Relaxed point defects in Be8S5Se3 (P3m1)

Each is one defect in a periodic cell, named by the atoms that it adds and removes. Nearby atoms may have rearranged, and its site needn't be the most stable one. Unless it was free, the lattice is the bulk crystal's, which may come from another functional.

S in place of one Be atom (Be55S36Se21, charge -3, atomic moments summing to 0.6 μB), loosely relaxed in r2SCAN:
112
Lattice="-7.0279 -6.0863 0 -8.7848 3.0432 0 -1.757 3.0432 -23.1565" pbc="T T T"
Be -8.827 -1.116 -23.026
Be -10.669 2.102 -22.968
Se -8.833 1.014 -22.904
S -3.555 2.046 -21.051
S -12.29 -0.957 -21.013
S -14.123 2.045 -21.041
S -8.762 5.039 -21.011
S -8.799 -1.199 -20.886
S -10.72 2.142 -20.851
S -6.905 2.112 -20.793
Be -8.734 1.054 -20.662
Be -10.589 -2.059 -20.319
Be -15.808 0.955 -20.32
Be -5.277 1.041 -20.307
Be -12.388 1.063 -20.309
Be -10.589 4.136 -20.322
Be -6.985 4.066 -20.306
S -10.582 -2.026 -18.176
S -7.026 -2.012 -18.176
S -12.327 1.021 -18.168
S -8.81 1.02 -18.212
S -5.246 1 -18.157
S -10.546 4.105 -18.176
S -7.043 4.105 -18.153
Be -8.807 -0.98 -17.553
Be -10.532 2.032 -17.555
Be -7.054 2.024 -17.59
Be -15.819 -0.984 -17.51
Be -12.323 -1.003 -17.51
Be -5.275 -1.012 -17.504
Be -3.523 2.035 -17.51
S -15.817 -1.003 -15.388
S -12.297 -1.002 -15.387
S -8.787 -1.009 -15.408
S -5.276 -1.009 -15.383
S -10.547 2.042 -15.411
S -7.029 2.038 -15.418
S -3.515 2.039 -15.388
Be -14.055 -2.022 -14.734
Be -10.536 -2.013 -14.726
Be -7.033 -2.016 -14.719
Be -12.295 1.031 -14.725
Be -8.782 1.03 -14.747
Be -5.279 1.031 -14.731
Be -10.543 4.068 -14.727
S -14.057 -2.021 -12.628
S -10.539 -2.019 -12.622
S -7.028 -2.021 -12.614
S -12.296 1.025 -12.621
S -8.783 1.024 -12.633
S -5.272 1.024 -12.624
S -1.754 1.022 -12.624
Be -15.812 -1.014 -11.922
Be -12.302 -1.013 -11.935
Be -8.784 -1.007 -11.926
Be -5.268 -1.009 -11.923
Be -10.538 2.033 -11.933
Be -7.028 2.036 -11.937
Be -3.512 2.031 -11.936
S -12.304 -1.016 -9.854
S -10.534 2.035 -9.854
S -7.019 2.038 -9.856
S -3.506 2.029 -9.857
S -7.023 -4.062 -9.838
S -8.783 -1.007 -9.846
S -5.26 -1.01 -9.841
Be -10.551 -2.029 -9.166
Be -8.773 1.039 -9.153
Be -5.265 1.035 -9.156
Be -14.051 -2.028 -9.125
Be -7.019 -2.027 -9.136
Be -12.274 1.009 -9.148
Be -1.756 1.019 -9.132
Se -10.574 -2.035 -6.992
Se -7.026 -2.034 -6.964
Se -12.261 0.995 -6.968
Se -5.267 1.047 -6.973
Se -8.785 1.055 -6.984
Se -14.062 -2.041 -6.926
Se -1.769 1.019 -6.944
Be -8.828 -0.993 -6.223
Be -5.235 -1.001 -6.23
Be -7.037 -4.087 -6.074
Be -10.535 -4.046 -6.111
Be -12.313 -1.028 -6.096
Be -7.037 1.997 -6.084
Be -10.547 2.045 -6.045
Se -9.107 -0.884 -4.186
Se -5.043 -0.889 -4.137
Se -7.031 -4.019 -3.951
Se -10.493 -3.976 -3.913
Se -12.398 -1.032 -3.889
Se -7.004 1.967 -3.873
Se -10.462 2.073 -3.897
Be -8.74 -5.04 -3.187
Be -3.426 -1.988 -3.21
Be -5.17 1.071 -3.167
Be -14.177 -2.04 -3.133
Be -10.567 -1.955 -3.145
Be -7.988 0.266 -2.805
S -6.817 -1.303 -2.32
Se -3.572 -1.998 -0.934
Se -5.23 1.124 -0.858
Se -8.795 -5.023 -0.85
Se -14.111 -2 -0.831
Se -10.545 -1.964 -0.835
Be -5.531 -1.018 -0.835
Se -8.789 1.006 -0.774
Be -12.35 -0.979 -0.06
Be -1.821 -0.979 -0.08
Be -10.528 -4.005 -0.003
Be -7.032 2.037 -0.009

Se in place of one Be atom (Be55S35Se22, charge +2), loosely relaxed in r2SCAN:
112
Lattice="-7.0279 -6.0863 0 -8.7848 3.0432 0 -1.757 3.0432 -23.1565" pbc="T T T"
Be -8.784 -1.108 -23.052
Be -12.295 -1.013 -23.104
Be -14.059 2.022 -23.102
Be -3.513 2.029 -23.11
Be -10.621 2.074 -23.051
Be -8.782 5.065 -23.105
Be -6.947 2.072 -23.048
S -12.294 -1.012 -21.031
S -8.783 -1.037 -20.992
S -14.057 2.025 -21.03
S -10.558 2.04 -20.992
S -7.005 2.037 -20.989
S -3.512 2.027 -21.035
S -8.779 5.065 -21.032
Be -10.552 -2.035 -20.307
Be -7.014 -2.039 -20.307
Be -12.31 1.015 -20.306
Be -8.782 1.017 -20.299
Be -5.252 1.009 -20.306
Be -10.54 4.078 -20.307
Be -7.019 4.076 -20.306
S -10.547 -2.029 -18.223
S -7.025 -2.029 -18.224
S -12.301 1.015 -18.223
S -8.785 1.016 -18.221
S -5.266 1.013 -18.223
S -10.541 4.065 -18.224
S -7.028 4.063 -18.223
Be -15.813 -1.016 -17.528
Be -12.301 -1.017 -17.528
Be -8.786 -1.021 -17.532
Be -5.271 -1.019 -17.528
Be -10.545 2.029 -17.532
Be -7.025 2.027 -17.532
Be -3.515 2.026 -17.528
S -15.81 -1.016 -15.43
S -12.296 -1.016 -15.429
S -8.783 -1.017 -15.432
S -5.269 -1.017 -15.429
S -10.54 2.027 -15.432
S -7.025 2.027 -15.432
S -3.512 2.026 -15.429
Be -14.053 -2.026 -14.755
Be -10.538 -2.026 -14.755
Be -7.025 -2.027 -14.754
Be -12.296 1.017 -14.755
Be -8.782 1.016 -14.757
Be -5.268 1.016 -14.755
Be -10.538 4.06 -14.755
S -14.056 -2.027 -12.637
S -10.54 -2.026 -12.638
S -7.027 -2.026 -12.635
S -12.299 1.017 -12.637
S -8.784 1.015 -12.638
S -5.271 1.015 -12.637
S -1.755 1.017 -12.637
Be -15.813 -1.016 -11.976
Be -12.299 -1.017 -11.982
Be -8.785 -1.017 -11.976
Be -5.272 -1.017 -11.976
Be -10.542 2.027 -11.981
Be -7.028 2.027 -11.981
Be -3.515 2.027 -11.981
S -7.025 -4.059 -9.834
S -12.295 -1.017 -9.847
S -8.781 -1.015 -9.833
S -5.268 -1.016 -9.833
S -10.54 2.028 -9.844
S -7.023 2.028 -9.844
S -3.513 2.028 -9.845
Be -14.047 -2.029 -9.217
Be -10.542 -2.028 -9.218
Be -7.024 -2.028 -9.212
Be -12.291 1.012 -9.219
Be -8.779 1.024 -9.219
Be -5.266 1.021 -9.214
Be -1.759 1.016 -9.218
Se -14.039 -2.039 -6.934
Se -10.558 -2.03 -6.931
Se -7.026 -2.029 -6.893
Se -12.283 1.003 -6.933
Se -8.782 1.043 -6.934
Se -5.264 1.034 -6.925
Se -1.777 1.013 -6.936
Be -8.807 -0.996 -6.254
Be -7.029 -4.095 -6.24
Be -5.248 -1.006 -6.244
Be -10.548 2.031 -6.157
Be -10.538 -4.051 -6.136
Be -12.307 -1.02 -6.14
Be -7.023 2.021 -6.139
Se -7.014 -4.329 -3.968
Se -8.989 -0.879 -3.976
Se -5.058 -0.915 -3.959
Se -10.515 -4.031 -3.863
Se -12.322 -1.023 -3.868
Se -10.57 2.03 -3.878
Se -7.007 1.988 -3.867
Be -8.835 -5.099 -2.994
Be -13.995 -2.088 -2.992
Be -3.468 -2.083 -2.979
Be -10.607 -2.037 -2.993
Se -7.042 -2.019 -2.999
Be -8.784 1.095 -2.996
Be -5.233 1.083 -2.989
Se -8.784 -5.064 -0.803
Se -14.051 -2.03 -0.799
Se -10.539 -2.023 -0.8
Se -3.513 -2.03 -0.794
Se -8.782 1.023 -0.804
Se -5.265 1.018 -0.798
Se -7.025 -2.023 -0.445

Se in place of one Be atom (Be55S35Se22, charge +1, atomic moments summing to 0.7 μB), loosely relaxed in r2SCAN:
112
Lattice="-7.0279 -6.0863 0 -8.7848 3.0432 0 -1.757 3.0432 -23.1565" pbc="T T T"
Be -8.773 -1.076 -23.05
Be -12.278 -0.998 -23.14
Be -14.043 2.031 -23.127
Be -3.494 2.035 -23.139
Be -8.766 5.075 -23.129
Be -10.588 2.066 -23.05
Be -6.91 2.093 -23.045
S -12.282 -1.002 -21.042
S -8.775 -1.041 -20.978
S -14.052 2.03 -21.034
S -10.557 2.048 -20.979
S -3.502 2.033 -21.04
S -6.984 2.05 -20.972
S -8.769 5.068 -21.034
Be -10.544 -2.032 -20.317
Be -7.009 -2.038 -20.316
Be -12.305 1.022 -20.316
Be -8.773 1.023 -20.31
Be -5.241 1.016 -20.314
Be -10.534 4.082 -20.316
Be -7.005 4.083 -20.316
S -10.545 -2.027 -18.22
S -7.019 -2.027 -18.219
S -12.298 1.015 -18.22
S -8.779 1.019 -18.218
S -5.258 1.013 -18.218
S -10.536 4.07 -18.22
S -7.022 4.069 -18.219
Be -15.808 -1.012 -17.529
Be -12.298 -1.014 -17.529
Be -8.783 -1.019 -17.536
Be -5.266 -1.018 -17.529
Be -10.541 2.032 -17.536
Be -7.019 2.03 -17.536
Be -3.51 2.029 -17.529
S -15.807 -1.015 -15.426
S -12.293 -1.015 -15.426
S -8.779 -1.016 -15.431
S -5.266 -1.016 -15.426
S -10.537 2.029 -15.432
S -7.022 2.029 -15.431
S -3.508 2.028 -15.426
Be -8.778 1.018 -14.753
Be -14.049 -2.025 -14.749
Be -10.534 -2.025 -14.749
Be -7.022 -2.025 -14.747
Be -12.292 1.019 -14.75
Be -5.264 1.018 -14.75
Be -10.535 4.062 -14.749
S -14.052 -2.025 -12.637
S -10.536 -2.024 -12.637
S -7.024 -2.025 -12.633
S -12.295 1.019 -12.638
S -8.781 1.017 -12.639
S -5.267 1.017 -12.638
S -1.752 1.019 -12.636
Be -15.809 -1.014 -11.962
Be -12.294 -1.013 -11.969
Be -8.781 -1.014 -11.961
Be -5.267 -1.015 -11.961
Be -10.539 2.028 -11.968
Be -7.023 2.027 -11.969
Be -3.512 2.028 -11.967
S -7.022 -4.057 -9.837
S -12.291 -1.011 -9.849
S -8.777 -1.012 -9.835
S -5.263 -1.014 -9.836
S -10.537 2.029 -9.847
S -7.017 2.028 -9.848
S -3.511 2.03 -9.847
Be -14.04 -2.028 -9.205
Be -10.54 -2.026 -9.199
Be -7.017 -2.023 -9.184
Be -12.289 1.017 -9.188
Be -8.776 1.031 -9.202
Be -5.262 1.021 -9.185
Be -1.758 1.016 -9.2
Se -14.034 -2.041 -6.953
Se -10.559 -2.029 -6.942
Se -7.023 -2.024 -6.908
Se -12.289 1.008 -6.928
Se -5.264 1.026 -6.924
Se -1.779 1.009 -6.946
Se -8.781 1.051 -6.945
Be -7.026 -4.091 -6.251
Be -8.803 -0.994 -6.255
Be -5.249 -1.007 -6.158
Be -10.54 -4.052 -6.125
Be -12.31 -1.017 -6.129
Be -10.551 2.026 -6.129
Be -7.018 2.021 -6.127
Se -7.012 -4.356 -4.03
Se -9.008 -0.86 -4.028
Se -10.524 -4.032 -3.871
Se -12.366 -1.024 -3.871
Se -5.158 -0.958 -3.941
Se -10.589 2.004 -3.864
Se -7.005 1.976 -3.865
Be -8.822 -5.113 -3.051
Be -10.616 -2.003 -3.055
Be -14.02 -2.093 -3.024
Be -3.537 -2.06 -3.024
Be -5.238 1.013 -3.029
Be -8.791 1.082 -3.025
Se -7.405 -2.25 -2.837
Se -8.76 -5.054 -0.822
Se -14.046 -2.017 -0.809
Se -10.52 -2.006 -0.825
Se -3.497 -2.022 -0.803
Se -8.762 1.019 -0.811
Se -5.247 1.029 -0.806
Se -6.969 -1.991 -0.399

Be in place of one S atom (Be57S34Se21, charge -2), loosely relaxed in r2SCAN:
112
Lattice="-7.0279 -6.0863 0 -8.7848 3.0432 0 -1.757 3.0432 -23.1565" pbc="T T T"
S -12.3 -1.015 -21.057
S -8.787 -1.015 -21.058
S -14.058 2.028 -21.057
S -10.543 2.028 -21.058
S -7.03 2.028 -21.057
S -3.516 2.029 -21.057
S -8.786 5.073 -21.058
Be -10.541 -2.022 -20.345
Be -7.031 -2.022 -20.345
Be -12.3 1.02 -20.348
Be -8.786 1.017 -20.345
Be -5.272 1.019 -20.348
Be -10.542 4.063 -20.349
Be -7.029 4.063 -20.348
S -10.544 -2.02 -18.244
S -7.037 -2.019 -18.243
S -12.305 1.022 -18.247
S -8.79 1.018 -18.244
S -5.276 1.02 -18.247
S -10.546 4.067 -18.248
S -7.034 4.066 -18.247
Be -15.82 -1.005 -17.521
Be -12.302 -1.012 -17.524
Be -8.791 -1.012 -17.491
Be -5.281 -1.015 -17.521
Be -10.545 2.033 -17.525
Be -7.036 2.031 -17.525
Be -3.521 2.035 -17.524
S -15.819 -1 -15.437
S -12.299 -1.007 -15.442
S -8.791 -1.006 -15.404
S -5.282 -1.014 -15.436
S -10.543 2.038 -15.444
S -7.033 2.035 -15.444
S -3.521 2.039 -15.441
Be -14.059 -2.015 -14.731
Be -12.298 1.028 -14.727
Be -8.787 1.033 -14.652
Be -5.275 1.02 -14.726
Be -10.549 4.073 -14.726
Be -10.546 -2.017 -14.645
Be -7.04 -2.012 -14.633
S -14.063 -2.016 -12.66
S -12.274 1.023 -12.654
S -5.294 0.992 -12.653
S -1.78 1.052 -12.653
S -10.582 -2.042 -12.585
S -7.018 -2.031 -12.561
S -8.788 1.072 -12.601
Be -5.273 -1.061 -11.958
Be -15.803 -0.994 -11.96
Be -12.298 -1.034 -11.969
Be -7.055 2.038 -11.974
Be -3.564 2.046 -11.967
Be -10.511 2.06 -11.971
Be -8.749 -1.065 -10.642
S -12.339 -1.011 -9.857
S -3.566 1.982 -9.853
S -10.539 2.077 -9.859
S -6.992 2.052 -9.861
S -7.009 -4.117 -9.85
S -5.217 -1.054 -9.846
Be -10.508 -2.017 -9.437
Be -7.054 -2.027 -9.372
Be -8.768 0.959 -9.429
Be -14.048 -2.036 -9.226
Be -12.249 1.011 -9.236
Be -5.289 0.969 -9.23
Be -1.773 1.037 -9.236
Be -8.794 -1.026 -8.852
Se -10.518 -2.03 -6.961
Se -8.775 0.992 -6.955
Se -14.045 -2.041 -6.922
Se -7.02 -2.038 -6.938
Se -12.286 1.006 -6.929
Se -5.262 1.005 -6.925
Se -1.745 1.004 -6.928
Be -10.53 -4.064 -6.163
Be -7.019 -4.068 -6.154
Be -12.279 -1.032 -6.161
Be -5.267 -1.033 -6.154
Be -10.526 2.005 -6.16
Be -7.029 2.004 -6.158
Be -8.774 -1.031 -6.116
Se -10.535 -4.069 -3.882
Se -7.022 -4.071 -3.877
Se -12.29 -1.028 -3.88
Se -8.777 -1.027 -3.863
Se -5.263 -1.028 -3.876
Se -10.533 2.016 -3.879
Se -7.022 2.014 -3.88
Be -8.778 -5.078 -3.087
Be -14.047 -2.035 -3.09
Be -10.537 -2.037 -3.085
Be -7.016 -2.037 -3.084
Be -3.504 -2.035 -3.088
Be -8.776 1.012 -3.083
Be -5.262 1.009 -3.088
Se -8.786 -5.073 -0.831
Se -14.056 -2.029 -0.833
Se -10.544 -2.03 -0.83
Se -7.028 -2.03 -0.829
Se -3.514 -2.03 -0.833
Se -8.785 1.015 -0.829
Se -5.272 1.013 -0.832
Be -10.545 -4.065 -0.01
Be -7.031 -4.065 -0.011
Be -12.303 -1.021 -0.01
Be -8.788 -1.021 -0.011
Be -5.273 -1.021 -0.01
Be -1.761 -1.021 -0.01
Be -7.03 2.023 -0.011

Be in place of one S atom (Be57S34Se21, charge -4), loosely relaxed in r2SCAN:
112
Lattice="-7.0279 -6.0863 0 -8.7848 3.0432 0 -1.757 3.0432 -23.1565" pbc="T T T"
Be -12.309 -1.008 -23.119
Be -8.788 -1.015 -23.11
Be -14.055 2.028 -23.121
Be -10.55 2.03 -23.122
Be -7.027 2.031 -23.123
Be -3.516 2.022 -23.123
Be -8.789 5.063 -23.119
S -12.308 -1.004 -21.055
S -14.047 2.034 -21.056
S -10.546 2.035 -21.058
S -7.016 2.036 -21.059
S -3.514 2.025 -21.055
S -8.786 5.063 -21.056
S -8.784 -1.012 -21.049
Be -10.559 -2.029 -20.302
Be -7.005 -2.035 -20.306
Be -12.296 1.024 -20.308
Be -8.78 1.046 -20.307
Be -5.268 1.023 -20.306
Be -10.543 4.066 -20.308
Be -7.027 4.065 -20.305
S -10.552 -2.024 -18.267
S -7.018 -2.03 -18.272
S -8.783 1.038 -18.274
S -12.292 1.023 -18.244
S -5.277 1.015 -18.243
S -10.553 4.073 -18.245
S -7.03 4.065 -18.245
Be -15.819 -0.991 -17.5
Be -12.279 -1.024 -17.499
Be -5.296 -1.036 -17.496
Be -10.519 2.026 -17.501
Be -7.051 2.017 -17.499
Be -3.53 2.062 -17.493
Be -8.771 -1.006 -17.426
Be -8.79 -1.007 -15.459
S -5.255 -1.055 -15.434
S -15.816 -1.048 -15.44
S -12.325 -1.007 -15.434
S -7.022 2.045 -15.436
S -3.577 2.019 -15.427
S -10.54 2.078 -15.438
Be -14.061 -2.027 -14.783
Be -12.264 1.023 -14.784
Be -5.307 0.973 -14.776
Be -10.581 4.093 -14.785
Be -10.455 -1.97 -14.724
Be -7.147 -1.986 -14.736
Be -8.802 0.907 -14.734
Be -8.804 -1.015 -13.589
S -10.627 -2.059 -12.582
S -6.955 -2.073 -12.586
S -14.064 -2.023 -12.618
S -12.266 1.026 -12.622
S -5.299 0.987 -12.618
S -8.794 1.117 -12.584
S -1.79 1.059 -12.621
Be -5.282 -1.067 -11.987
Be -15.807 -0.986 -11.986
Be -12.298 -1.031 -11.986
Be -7.068 2.03 -11.986
Be -10.509 2.058 -11.985
Be -3.566 2.06 -11.988
S -7.043 -4.064 -9.784
S -12.318 -1.004 -9.785
S -5.28 -1.013 -9.785
S -10.558 2.034 -9.784
S -7.03 2.033 -9.784
S -3.528 2.027 -9.785
S -8.796 -1.011 -9.723
Be -14.066 -2.023 -9.173
Be -10.51 -1.995 -9.196
Be -7.084 -2 -9.193
Be -12.314 1.027 -9.168
Be -8.793 0.97 -9.196
Be -5.275 1.019 -9.171
Be -1.771 1.014 -9.168
Se -14.068 -2.024 -6.858
Se -10.564 -2.028 -6.85
Se -12.308 1.019 -6.858
Se -8.798 1.029 -6.85
Se -5.286 1.016 -6.857
Se -1.772 1.022 -6.858
Se -7.034 -2.03 -6.849
Be -10.56 -4.058 -6.08
Be -7.041 -4.057 -6.079
Be -12.312 -1.018 -6.079
Be -8.799 -1.016 -6.096
Be -5.285 -1.021 -6.08
Be -10.554 2.031 -6.08
Be -7.045 2.027 -6.078
Se -10.546 -4.06 -3.826
Se -7.035 -4.059 -3.823
Se -12.307 -1.014 -3.824
Se -8.79 -1.017 -3.833
Se -5.278 -1.017 -3.827
Se -10.548 2.03 -3.825
Se -7.032 2.029 -3.823
Be -8.788 -5.068 -3.017
Be -14.061 -2.023 -3.016
Be -10.544 -2.022 -3.028
Be -7.034 -2.023 -3.019
Be -3.517 -2.023 -3.024
Be -8.789 1.017 -3.027
Be -5.274 1.019 -3.024
Se -8.789 -5.067 -0.799
Se -14.057 -2.025 -0.8
Se -10.546 -2.023 -0.811
Se -7.03 -2.022 -0.799
Se -3.515 -2.024 -0.809
Se -8.788 1.019 -0.811
Se -5.274 1.021 -0.808

Be in place of one S atom (Be57S34Se21, charge -1, atomic moments summing to 0.5 μB), relaxed in r2SCAN:
112
Lattice="-7.0279 -6.0863 0 -8.7848 3.0432 0 -1.757 3.0432 -23.1565" pbc="T T T"
S -10.532 2.024 -21.05
S -3.505 2.027 -21.051
S -8.777 5.068 -21.05
S -12.289 -1.019 -21.049
S -8.776 -1.017 -21.049
S -14.047 2.026 -21.049
S -7.021 2.025 -21.048
Be -10.526 -2.03 -20.351
Be -7.013 -2.03 -20.352
Be -12.282 1.011 -20.352
Be -8.771 1.012 -20.35
Be -5.256 1.015 -20.353
Be -10.528 4.055 -20.353
Be -7.012 4.055 -20.352
S -10.499 -2.047 -18.234
S -6.988 -2.047 -18.237
S -12.255 0.992 -18.236
S -8.746 0.993 -18.235
S -5.231 0.999 -18.237
S -10.506 4.036 -18.236
S -6.985 4.036 -18.236
Be -15.77 -1.046 -17.541
Be -12.25 -1.045 -17.524
Be -8.742 -1.04 -17.522
Be -5.222 -1.038 -17.541
Be -10.493 1.998 -17.526
Be -6.99 1.998 -17.529
Be -3.472 2.008 -17.527
S -15.743 -1.067 -15.441
S -12.216 -1.063 -15.414
S -8.708 -1.059 -15.413
S -5.188 -1.05 -15.44
S -10.459 1.979 -15.417
S -6.969 1.979 -15.421
S -3.446 2 -15.418
Be -6.935 -2.078 -14.758
Be -13.977 -2.077 -14.727
Be -10.442 -2.06 -14.656
Be -12.214 0.972 -14.729
Be -8.705 0.953 -14.655
Be -5.202 0.987 -14.723
Be -10.481 4.014 -14.724
S -6.862 -2.127 -12.676
S -13.957 -2.099 -12.634
S -12.189 0.959 -12.634
S -5.203 0.981 -12.629
S -10.484 4.003 -12.632
S -10.395 -2.059 -12.538
S -8.69 0.907 -12.538
Be -15.727 -1.122 -11.976
Be -5.141 -1.052 -11.971
Be -12.202 -1.07 -11.903
Be -10.453 1.967 -11.9
Be -6.984 1.967 -11.89
Be -3.468 2.011 -11.892
Be -8.463 -1.208 -11.65
S -7.033 -4.133 -9.889
S -5.219 -1.01 -9.885
Be -7.026 -2.048 -9.771
S -12.357 -1.003 -9.809
S -7.063 2.023 -9.79
S -10.59 2.094 -9.803
S -3.583 2.067 -9.792
Be -8.817 -0.987 -9.508
Be -14.08 -2.043 -9.167
Be -12.3 1.02 -9.161
Be -5.32 1.025 -9.167
Be -1.834 1.069 -9.171
Be -10.65 -1.944 -9.076
Be -8.926 1.06 -9.074
Se -7.187 -1.938 -7.108
Se -14.148 -1.966 -6.904
Se -12.389 1.059 -6.9
Se -5.363 1.06 -6.902
Se -1.854 1.07 -6.905
Se -10.662 -1.99 -6.843
Se -8.887 1.099 -6.837
Be -7.135 -3.952 -6.197
Be -5.42 -0.995 -6.196
Be -10.641 -4.023 -6.094
Be -12.4 -0.971 -6.087
Be -8.88 -0.966 -6.141
Be -10.643 2.089 -6.085
Be -7.12 2.087 -6.097
Se -7.091 -4.014 -3.904
Se -8.84 -0.986 -3.869
Se -5.35 -0.991 -3.9
Se -10.604 -4.034 -3.845
Se -12.365 -0.978 -3.842
Se -10.609 2.065 -3.842
Se -7.086 2.068 -3.849
Be -8.83 -5.028 -3.07
Be -14.124 -1.982 -3.07
Be -10.593 -1.992 -3.071
Be -7.085 -1.996 -3.074
Be -3.587 -1.983 -3.07
Be -8.84 1.046 -3.07
Be -5.332 1.036 -3.073
Se -8.808 -5.047 -0.821
Se -14.086 -2.007 -0.82
Se -10.571 -2.01 -0.822
Se -7.055 -2.009 -0.825
Se -3.547 -2.005 -0.821
Se -8.814 1.03 -0.819
Se -5.298 1.03 -0.824
Be -10.567 -4.047 -0.008
Be -7.052 -4.044 -0.004
Be -12.325 -1.001 -0.008
Be -8.811 -1.007 -0.008
Be -5.299 -1.003 -0.003
Be -1.783 -1.001 -0.01
Be -7.054 2.039 -0.009

Be in place of one S atom (Be57S34Se21, charge -3, atomic moments summing to 0.5 μB), relaxed in r2SCAN:
112
Lattice="-7.0279 -6.0863 0 -8.7848 3.0432 0 -1.757 3.0432 -23.1565" pbc="T T T"
Be -12.306 -1.012 -23.125
Be -8.792 -1.015 -23.115
Be -14.062 2.029 -23.125
Be -10.552 2.031 -23.13
Be -7.029 2.03 -23.129
Be -3.522 2.027 -23.125
Be -8.792 5.068 -23.126
S -12.307 -1.008 -21.05
S -14.054 2.031 -21.051
S -10.551 2.034 -21.057
S -7.023 2.034 -21.056
S -8.788 5.063 -21.052
S -8.787 -1.011 -21.047
S -3.519 2.025 -21.049
Be -10.554 -2.027 -20.311
Be -7.018 -2.034 -20.315
Be -12.301 1.022 -20.314
Be -8.787 1.044 -20.316
Be -5.275 1.018 -20.314
Be -10.546 4.063 -20.318
Be -7.028 4.062 -20.314
S -10.549 -2.03 -18.263
S -7.03 -2.034 -18.268
S -8.793 1.032 -18.274
S -12.301 1.017 -18.241
S -5.285 1.009 -18.241
S -10.553 4.064 -18.246
S -7.03 4.059 -18.242
Be -15.819 -1.001 -17.521
Be -12.278 -1.029 -17.511
Be -5.307 -1.04 -17.508
Be -10.528 2.018 -17.513
Be -7.06 2.01 -17.506
Be -3.529 2.045 -17.517
Be -8.784 -1.012 -17.433
S -15.799 -1.092 -15.444
S -5.316 -1.07 -15.434
S -12.268 -1.027 -15.435
Be -8.771 -0.967 -15.434
S -7.028 2.029 -15.427
S -3.56 1.979 -15.44
S -10.564 2.051 -15.434
Be -14.026 -2.046 -14.767
Be -12.299 1.014 -14.778
Be -5.315 0.96 -14.77
Be -10.571 4.054 -14.777
Be -10.417 -2.071 -14.733
Be -7.185 -2.12 -14.729
Be -8.818 0.96 -14.7
Be -8.798 -1.02 -13.476
S -14.055 -2 -12.616
S -10.601 -2.035 -12.616
S -6.977 -2.048 -12.612
S -12.283 1.041 -12.625
S -5.293 1.014 -12.622
S -8.794 1.146 -12.568
S -1.783 1.06 -12.626
Be -15.821 -0.979 -11.973
Be -12.29 -1.002 -11.977
Be -5.287 -1.029 -11.978
Be -10.522 2.066 -11.959
Be -7.059 2.054 -11.961
Be -3.538 2.07 -11.98
S -7.038 -4.052 -9.794
S -12.307 -0.997 -9.795
S -5.281 -1.003 -9.796
S -10.556 2.042 -9.785
S -7.026 2.043 -9.786
S -3.523 2.043 -9.796
S -8.791 -1.004 -9.733
Be -14.06 -2.013 -9.166
Be -10.5 -1.983 -9.174
Be -7.084 -1.989 -9.172
Be -12.312 1.034 -9.166
Be -8.789 0.974 -9.179
Be -5.272 1.029 -9.167
Be -1.767 1.026 -9.167
Se -14.065 -2.018 -6.866
Se -10.56 -2.023 -6.854
Se -7.031 -2.025 -6.852
Se -12.305 1.024 -6.866
Se -8.794 1.034 -6.855
Se -5.281 1.021 -6.865
Se -1.768 1.027 -6.867
Be -10.556 -4.053 -6.081
Be -7.037 -4.054 -6.079
Be -12.31 -1.013 -6.08
Be -8.797 -1.01 -6.096
Be -5.281 -1.016 -6.082
Be -10.549 2.036 -6.08
Be -7.041 2.033 -6.082
Se -10.546 -4.055 -3.828
Se -7.032 -4.056 -3.825
Se -12.303 -1.012 -3.828
Se -8.787 -1.014 -3.837
Se -5.278 -1.014 -3.831
Se -10.545 2.029 -3.826
Se -7.029 2.03 -3.828
Be -8.788 -5.065 -3.024
Be -14.057 -2.022 -3.025
Be -10.541 -2.019 -3.03
Be -7.033 -2.021 -3.023
Be -3.518 -2.02 -3.028
Be -8.785 1.019 -3.031
Be -5.271 1.021 -3.027
Se -8.79 -5.066 -0.802
Se -14.062 -2.024 -0.802
Se -10.549 -2.022 -0.807
Se -7.032 -2.022 -0.799
Se -3.518 -2.025 -0.807
Se -8.792 1.024 -0.807
Se -5.275 1.023 -0.805
